Relaxed crystal structures

Pr2InTe (Cmcm), relaxed in r2SCAN+rVV10:
{"group": "Cmcm", "cell": {"a": 4.663, "b": 24.614, "c": 4.456}, "sites": [["Pr", "4c", 0, 0.0643, 0.25], ["Pr", "4c", 0, 0.3228, 0.25], ["In", "4c", 0, 0.4591, 0.25], ["Te", "4c", 0, 0.1923, 0.25]]}

Pr2InTe (R-3m), relaxed in r2SCAN+rVV10:
{"group": "R-3m", "cell": {"a": 4.346, "c": 24.157}, "sites": [["In", "3a", 0, 0, 0], ["Te", "3b", 0, 0, 0.5], ["Pr", "6c", 0, 0, 0.2491]]}

ErInTe2 (R-3m), relaxed in r2SCAN+rVV10:
{"group": "R-3m", "cell": {"a": 4.344, "c": 24.106}, "sites": [["Er", "3a", 0, 0, 0], ["In", "3b", 0, 0, 0.5], ["Te", "6c", 0, 0, 0.2606]]}

PbInTe2 (R-3m), relaxed in r2SCAN+rVV10:
{"group": "R-3m", "cell": {"a": 4.439, "c": 22.387}, "sites": [["Pb", "3a", 0, 0, 0], ["In", "3b", 0, 0, 0.5], ["Te", "6c", 0, 0, 0.2456]]}
